Relaxed surfaces of Mg4Si6N6O6Te (P-43m)

Miller indices refer to the conventional cell with roughly a = 8.6 Å. A slab's termination, or an adsorbate's site, needn't be the most stable one. Unless it was free, the lattice is the bulk crystal's, which may come from another functional.

A (111) slab (24 Mg, 36 N, 36 O, 36 Si and 6 Te atoms), relaxed in r2SCAN with the first 58 atoms held:
138
Lattice="12.1289 0 0 6.0644 10.5039 0 0 0 28.8606" pbc="T T F"
N 4.425 2.555 11.699
N 7.704 2.555 11.699
N 6.064 5.394 11.699
Si 4.513 0.896 11.797
Si 7.616 0.896 11.797
Si 3.032 3.461 11.797
Si 9.097 3.461 11.797
Si 4.583 6.148 11.797
Si 7.546 6.148 11.797
Mg 12.129 2.694 12.112
Mg 8.397 9.157 12.112
Mg 15.861 9.157 12.112
Te 0 0 13.064
Mg 12.129 7.003 13.346
O 4.395 0.556 13.457
O 7.734 0.556 13.457
O 2.679 3.529 13.457
O 9.45 3.529 13.457
O 4.348 6.42 13.457
O 7.781 6.42 13.457
N 12.129 4.013 13.653
N 9.54 8.497 13.653
N 14.718 8.497 13.653
O 10.413 6.012 14.034
O 13.845 6.012 14.034
O 12.129 8.984 14.034
Si 10.648 4.356 14.33
Si 13.61 4.356 14.33
Si 9.097 7.043 14.33
Si 15.161 7.043 14.33
Si 10.578 9.608 14.33
Si 13.68 9.608 14.33
Mg 3.813 2.201 14.62
Mg 8.316 2.201 14.62
Mg 6.064 6.101 14.62
Te 6.064 3.501 15.54
Mg 0 0 15.921
N 10.293 4.05 15.928
N 13.965 4.05 15.928
N 8.654 6.889 15.928
N 15.604 6.889 15.928
N 10.49 10.069 15.928
N 13.768 10.069 15.928
O 2.679 1.547 16.26
O 9.45 1.547 16.26
O 6.064 7.41 16.26
N 12.129 1.893 16.651
Si 10.648 2.646 16.749
Si 13.61 2.646 16.749
Si 7.616 7.898 16.749
Si 16.642 7.898 16.749
N 7.704 9.557 16.651
N 16.554 9.557 16.651
Si 9.097 10.463 16.749
Si 15.161 10.463 16.749
Mg 9.796 5.656 17.063
Mg 14.462 5.656 17.063
Mg 12.129 9.696 17.063
Te 6.064 3.501 7.286
Mg 3.798 2.193 8.01
Mg 8.331 2.193 8.01
Mg 6.064 6.118 8.01
Mg 0 0 8.614
O 4.461 0.43 8.632
O 7.668 0.43 8.632
O 2.603 3.648 8.632
O 9.526 3.648 8.632
O 4.207 6.426 8.632
O 7.922 6.426 8.632
N 1.83 1.056 8.845
N 10.299 1.056 8.845
N 6.064 8.391 8.845
O 12.129 3.03 8.867
O 8.688 8.989 8.867
O 15.569 8.989 8.867
Si 10.621 2.661 9.386
Si 13.637 2.661 9.386
Mg 9.492 5.48 9.409
Mg 14.765 5.48 9.409
Si 7.615 7.867 9.386
Si 16.643 7.867 9.386
Mg 12.129 10.047 9.409
Si 9.123 10.479 9.386
Si 15.134 10.479 9.386
Te 12.129 7.003 10.296
N 10.487 2.993 11.04
N 13.77 2.993 11.04
N 7.835 7.586 11.04
N 16.422 7.586 11.04
N 9.477 10.429 11.04
N 14.781 10.429 11.04
Mg 6.064 3.501 11.061
O 6.064 0.434 11.344
O 3.408 5.035 11.344
O 8.721 5.035 11.344
Mg 6.064 3.501 18.326
O 3.355 0.09 18.398
O 8.774 0.09 18.398
O 1.756 2.861 18.398
O 10.373 2.861 18.398
O 4.465 7.553 18.398
O 7.664 7.553 18.398
N 6.064 0.536 18.646
N 3.496 4.984 18.646
N 8.632 4.984 18.646
Te 12.129 7.003 18.739
Mg 12.129 2.154 19.14
Mg 7.93 9.427 19.14
Mg 16.328 9.427 19.14
O 4.336 2.503 19.16
O 7.793 2.503 19.16
O 6.064 5.497 19.16
Si 4.568 0.836 19.329
Si 7.561 0.836 19.329
Si 3.008 3.538 19.329
Si 9.121 3.538 19.329
Si 4.505 6.13 19.329
Si 7.624 6.13 19.329
Te 0 0 20.748
N 4.162 0.306 20.856
N 7.966 0.306 20.856
N 2.346 3.452 20.856
N 9.783 3.452 20.856
N 4.248 6.746 20.856
N 7.881 6.746 20.856
Si 10.641 4.463 21.715
Si 13.617 4.463 21.715
Si 9.186 6.984 21.715
Si 15.072 6.984 21.715
Si 10.673 9.561 21.715
Si 13.584 9.561 21.715
O 12.129 4.012 22.205
O 9.539 8.498 22.205
O 14.718 8.498 22.205
N 10.374 5.989 22.337
N 13.884 5.989 22.337
N 12.129 9.029 22.337
Mg 12.129 7.003 22.446

A (100) slab (16 Mg, 24 N, 24 O, 24 Si and 4 Te atoms), relaxed in r2SCAN with the first 46 atoms held:
92
Lattice="8.5764 0 0 0 8.5764 0 0 0 30.9643" pbc="T T F"
O 3.108 3.108 11.439
O 5.468 5.468 11.439
Te 0 0 12.12
Si 4.288 2.095 12.12
Si 2.095 4.288 12.12
Si 6.482 4.288 12.12
Si 4.288 6.482 12.12
O 5.468 3.108 12.801
O 3.108 5.468 12.801
N 3.616 1.298 13.418
N 1.298 3.616 13.418
N 7.278 4.96 13.418
N 4.96 7.278 13.418
Mg 1.65 1.65 13.769
Mg 6.927 6.927 13.769
Si 4.288 0 14.214
Si 0 4.288 14.214
Mg 5.88 2.696 14.816
Mg 2.696 5.88 14.816
O 5.468 0.681 15.228
O 7.896 3.108 15.228
O 0.681 5.468 15.228
O 3.108 7.896 15.228
N 1.298 1.298 15.736
N 7.278 7.278 15.736
Si 2.095 0 16.408
Si 6.482 0 16.408
Si 0 2.095 16.408
Te 4.288 4.288 16.408
Si 0 6.482 16.408
N 7.278 1.298 17.08
N 1.298 7.278 17.08
O 3.108 0.681 17.588
O 0.681 3.108 17.588
O 7.896 5.468 17.588
O 5.468 7.896 17.588
Mg 2.696 2.696 18
Mg 5.88 5.88 18
Si 4.288 0 18.602
Si 0 4.288 18.602
Mg 6.927 1.65 19.047
Mg 1.65 6.927 19.047
N 4.96 1.298 19.398
N 7.278 3.616 19.398
N 1.298 4.96 19.398
N 3.616 7.278 19.398
N 1.257 1.257 7.077
N 7.32 7.32 7.077
Te 4.288 4.288 7.549
Si 1.969 0.094 7.962
Si 0.094 1.969 7.962
Si 8.483 6.607 7.962
Si 6.607 8.483 7.962
N 7.204 1.373 8.451
N 1.373 7.204 8.451
O 3.121 0.676 8.978
O 0.676 3.121 8.978
O 7.9 5.456 8.978
O 5.456 7.9 8.978
Mg 2.942 2.942 9.378
Mg 5.634 5.634 9.378
Si 4.288 0 10.025
Si 0 4.288 10.025
Mg 6.896 1.68 10.51
Mg 1.68 6.896 10.51
N 4.948 1.307 10.801
N 7.269 3.629 10.801
N 1.307 4.948 10.801
N 3.629 7.269 10.801
O 3.16 3.16 19.97
O 5.417 5.417 19.97
Si 4.286 2.108 20.702
Si 2.108 4.286 20.702
Si 6.468 4.29 20.702
Si 4.29 6.468 20.702
Te 0 0 20.76
O 5.506 3.07 21.379
O 3.07 5.506 21.379
N 3.57 1.285 21.94
N 1.285 3.57 21.94
N 7.292 5.007 21.94
N 5.007 7.292 21.94
Mg 1.642 1.642 22.414
Mg 6.934 6.934 22.414
Si 4.288 0 22.858
Si 0 4.288 22.858
Mg 6.354 2.222 23.16
Mg 2.222 6.354 23.16
O 5.582 0.587 23.652
O 7.989 2.994 23.652
O 0.587 5.582 23.652
O 2.994 7.989 23.652

A (210) slab (24 Mg, 36 N, 36 O, 36 Si and 6 Te atoms), relaxed in r2SCAN with the first 55 atoms held:
138
Lattice="8.5764 0 0 0 19.1774 0 0 0 26.9636" pbc="T T F"
Mg 5.88 8.877 11.17
O 7.896 2.446 11.285
N 7.278 11.527 11.407
N 4.96 17.084 11.532
O 5.468 6.89 11.702
O 3.108 12.258 11.732
Mg 6.927 17.555 11.689
Si 0 3.88 11.888
Si 4.288 13.469 11.888
N 1.298 10.325 12.008
N 7.278 4.892 12.133
Mg 2.696 18.959 12.157
O 0.681 0.334 12.341
O 3.108 5.672 12.311
Mg 1.65 8.409 12.574
N 3.616 14.761 12.693
O 5.468 10.146 12.788
Si 4.288 16.279 12.825
Te 4.288 1.918 12.869
Si 4.288 6.734 12.913
Si 2.095 11.506 12.869
Si 6.482 11.506 12.869
N 3.616 8.252 13.045
O 5.468 12.867 12.95
Mg 1.65 14.604 13.164
O 0.681 3.501 13.397
O 3.108 17.341 13.427
Mg 2.696 4.054 13.581
N 7.278 18.12 13.605
N 1.298 12.688 13.73
Si 4.288 9.544 13.85
Si 0 19.133 13.85
Mg 6.927 5.458 14.049
O 3.108 10.755 14.006
O 5.468 16.123 14.035
N 4.96 5.929 14.206
N 7.278 11.486 14.331
O 7.896 1.39 14.452
Mg 5.88 14.136 14.568
Si 0 12.443 14.742
Si 0 2.899 14.831
Te 0 7.671 14.787
N 1.298 15.798 14.766
Si 2.095 17.26 14.787
Si 6.482 17.26 14.787
N 1.298 18.721 14.807
Mg 5.88 1.206 15.005
O 7.896 13.952 15.121
N 7.278 3.856 15.243
N 4.96 9.413 15.367
Mg 6.927 9.884 15.524
O 5.468 18.396 15.538
O 3.108 4.587 15.568
Si 4.288 5.798 15.723
Si 0 15.386 15.723
Si 8.452 18.05 7.445
N 7.385 0.072 7.647
Si 4.292 1.924 7.946
O 3.164 0.745 8.039
N 1.355 17.835 8.157
O 0.722 8.122 8.499
N 3.546 3.344 8.612
Mg 1.739 15.874 8.787
O 2.66 13.607 8.873
Si 6.432 0.076 9.023
O 5.537 1.554 9.041
Te 4.436 9.879 8.992
O 5.318 18.084 8.998
Si 2.115 19.11 9.012
Mg 2.467 8.111 9.184
N 3.707 15.988 9.153
Si 4.149 4.616 9.402
Si 3.924 14.396 9.416
Mg 1.727 2.972 9.463
O 0.548 11.439 9.613
O 3.215 5.877 9.678
N 7.266 6.627 9.739
Mg 2.429 11.782 9.686
N 1.213 1.109 9.819
Si 8.518 7.71 9.825
Si 4.326 17.289 10.005
O 5.528 4.536 10.195
Mg 7.064 13.043 10.215
O 3.003 18.365 10.236
N 5.049 13.656 10.369
N 7.165 0.077 10.543
O 7.881 9.086 10.626
Mg 5.982 2.467 10.803
Te 8.547 15.359 10.847
Si 8.545 0.913 10.919
N 1.311 4.294 10.902
Si 6.56 5.826 10.939
N 1.315 7.273 10.901
Si 0.025 10.617 10.903
Si 2.05 5.809 10.984
N 1.293 2.634 15.855
Mg 2.568 11.456 15.868
N 7.237 16.36 15.911
O 3.111 17.203 16.108
O 0.571 11.7 16.163
Mg 1.723 0.684 16.484
N 3.585 7.098 16.469
O 5.471 2.426 16.574
Si 4.164 8.649 16.588
Si 2.189 3.748 16.728
Si 6.387 3.801 16.671
Te 4.167 13.521 16.675
O 5.421 5.19 16.818
Si 4.373 18.092 16.839
Mg 1.681 6.93 16.949
O 2.938 9.733 17.032
N 3.703 0.434 17.127
O 0.595 15.278 17.248
Mg 2.478 15.62 17.174
N 1.395 5.006 17.546
O 3.206 3.016 17.746
N 7.541 9.791 17.688
Si 4.338 1.824 17.834
Si 8.488 11.388 17.759
Mg 7.025 16.836 17.833
Si 8.404 5.046 17.889
O 7.825 6.583 17.913
O 5.069 8.549 17.955
N 5.002 17.013 17.955
N 7.279 3.878 18.137
O 7.466 12.537 18.079
Si 1.871 9.716 18.284
Mg 5.844 6.737 18.371
N 1.278 8.203 18.546
Si 8.171 8.254 18.56
N 1.314 11.171 18.647
Mg 5.7 12.439 18.621
Te 0.009 19.044 18.658
Si 6.158 9.509 18.841
Mg 7.061 2.052 19.116
N 5.14 1.816 19.284
O 5.381 10.761 19.387
N 6.887 8.189 19.635

A (110) slab (32 Mg, 48 N, 48 O, 48 Si and 8 Te atoms), relaxed in r2SCAN:
184
Lattice="8.5764 0 0 0 24.2577 0 0 0 26.4489" pbc="T T F"
Te 4.804 22.225 6.452
N 4.655 15.912 7.049
Mg 2.788 15.057 7.079
O 0.474 22.07 7.146
O 1.076 14.21 7.21
Mg 6.648 15.938 7.163
Te 8.564 18.022 7.164
N 5.244 20.351 7.224
Mg 7.323 20.443 7.286
Mg 2.358 22.032 7.58
Si 4.326 7.71 8.232
O 8.113 12.307 8.502
Si 0.229 13.915 8.542
Si 4.291 16.647 8.489
Si 4.438 19.721 8.575
Si 0.025 22.58 8.62
O 7.919 24.18 8.613
N 3.568 6.132 8.713
N 7.31 14.721 8.671
N 7.164 2.556 8.795
N 3.749 18.22 8.768
Mg 5.927 23.374 8.78
O 3.142 8.705 8.931
N 7.096 10.021 8.946
Si 8.512 10.801 8.939
N 7.215 21.717 8.938
Si 8.333 1.474 8.991
O 3.025 15.647 9.016
O 3.208 20.826 8.979
O 3.264 3.377 9.054
Si 4.148 4.704 9.131
Mg 1.766 18.16 9.438
Mg 6.168 12.046 9.496
N 1.261 1.594 9.621
N 1.414 22.594 9.592
Mg 1.788 6.175 9.66
O 5.48 7.805 9.665
N 1.366 10.597 9.653
O 5.484 16.433 9.719
O 5.594 4.558 9.826
N 1.19 13.885 9.94
O 5.541 19.8 9.912
Si 2.036 3.002 10.134
Si 2.107 9.142 10.079
Si 6.339 9.139 10.149
Si 6.507 15.128 10.073
Si 6.449 3.08 10.201
Si 2.138 21.184 10.224
Si 2.095 15.228 10.31
Si 6.466 21.136 10.311
N 1.243 4.436 10.519
N 1.156 7.821 10.535
O 5.497 13.778 10.484
O 5.37 22.417 10.535
O 5.292 1.98 10.581
O 5.321 10.418 10.593
N 1.293 19.816 10.612
N 1.365 16.657 10.78
Mg 1.681 24.216 10.84
Mg 1.628 12.23 10.938
Mg 5.874 18.022 10.914
Mg 6.012 6.464 11.084
N 3.612 0.008 11.372
O 2.884 2.597 11.532
N 7.094 8.527 11.549
O 2.951 9.52 11.495
N 3.556 12.19 11.468
N 7.244 15.622 11.498
N 7.309 3.475 11.584
O 7.969 6.082 11.641
O 3.174 14.862 11.583
O 7.851 18.214 11.557
O 3.042 21.617 11.582
Si 4.21 1.522 11.72
Si 0.023 4.512 11.682
Si 8.54 7.679 11.678
Si 8.535 16.669 11.657
Si 0.016 19.72 11.688
N 7.357 20.834 11.659
Si 4.156 10.679 11.758
Si 4.332 13.639 11.758
Si 4.273 22.792 11.755
Te 0.031 0.089 13.224
N 4.806 1.956 13.224
Mg 6.817 2.379 13.224
Mg 2.742 3.68 13.224
O 0.751 4.369 13.224
Te 4.207 6.086 13.224
O 0.646 7.899 13.224
Mg 2.739 8.49 13.224
Mg 6.738 9.694 13.224
N 4.772 10.169 13.224
Te 8.43 11.975 13.224
N 5.078 13.907 13.224
Mg 6.976 14.539 13.224
Mg 2.596 16.079 13.224
O 0.544 16.486 13.224
Te 4.346 18.201 13.224
O 0.735 19.781 13.224
Mg 2.703 20.387 13.224
Mg 6.973 22.023 13.224
N 4.99 22.481 13.224
Si 4.21 1.522 14.728
Si 4.156 10.679 14.691
Si 4.332 13.639 14.691
Si 4.273 22.792 14.694
Si 0.023 4.512 14.767
O 7.969 6.082 14.807
Si 8.54 7.679 14.771
Si 8.535 16.669 14.792
Si 0.016 19.72 14.761
N 7.357 20.834 14.79
O 2.884 2.597 14.917
N 7.309 3.475 14.865
N 7.094 8.527 14.9
O 3.174 14.862 14.866
O 7.851 18.214 14.892
O 3.042 21.617 14.867
O 2.951 9.52 14.954
N 3.556 12.19 14.981
N 7.244 15.622 14.951
N 3.612 0.008 15.077
Mg 6.012 6.464 15.365
Mg 1.628 12.23 15.511
Mg 5.874 18.022 15.535
Mg 1.681 24.216 15.608
N 1.365 16.657 15.669
N 1.293 19.816 15.837
O 5.292 1.98 15.868
N 1.243 4.436 15.929
N 1.156 7.821 15.914
O 5.321 10.418 15.856
O 5.37 22.417 15.914
O 5.497 13.778 15.965
Si 2.095 15.228 16.139
Si 6.466 21.136 16.138
Si 6.449 3.08 16.247
Si 2.138 21.184 16.225
Si 2.036 3.002 16.314
Si 6.339 9.139 16.3
Si 2.107 9.142 16.37
Si 6.507 15.128 16.376
N 1.19 13.885 16.509
O 5.541 19.8 16.537
O 5.594 4.558 16.622
O 5.484 16.433 16.729
N 1.261 1.594 16.828
Mg 1.788 6.175 16.789
O 5.48 7.805 16.783
N 1.366 10.597 16.795
N 1.414 22.594 16.857
Mg 6.168 12.046 16.953
Mg 1.766 18.16 17.011
Si 4.148 4.704 17.318
O 3.264 3.377 17.395
O 3.025 15.647 17.433
Si 8.333 1.474 17.458
O 3.142 8.705 17.518
N 7.096 10.021 17.503
Si 8.512 10.801 17.51
O 3.208 20.826 17.47
N 7.215 21.717 17.511
N 7.164 2.556 17.654
N 3.568 6.132 17.735
N 3.749 18.22 17.681
Mg 5.927 23.374 17.669
N 7.31 14.721 17.778
Si 0.025 22.58 17.829
O 7.919 24.18 17.836
O 8.113 12.307 17.946
Si 0.229 13.915 17.906
Si 4.438 19.721 17.874
Si 4.291 16.647 17.96
Si 4.326 7.71 18.217
Mg 2.358 22.032 18.869
O 1.076 14.21 19.238
N 5.244 20.351 19.225
Mg 7.323 20.443 19.162
Mg 6.648 15.938 19.285
Te 8.564 18.022 19.285
O 0.474 22.07 19.303
Mg 2.788 15.057 19.37
N 4.655 15.912 19.4
Te 4.804 22.225 19.997
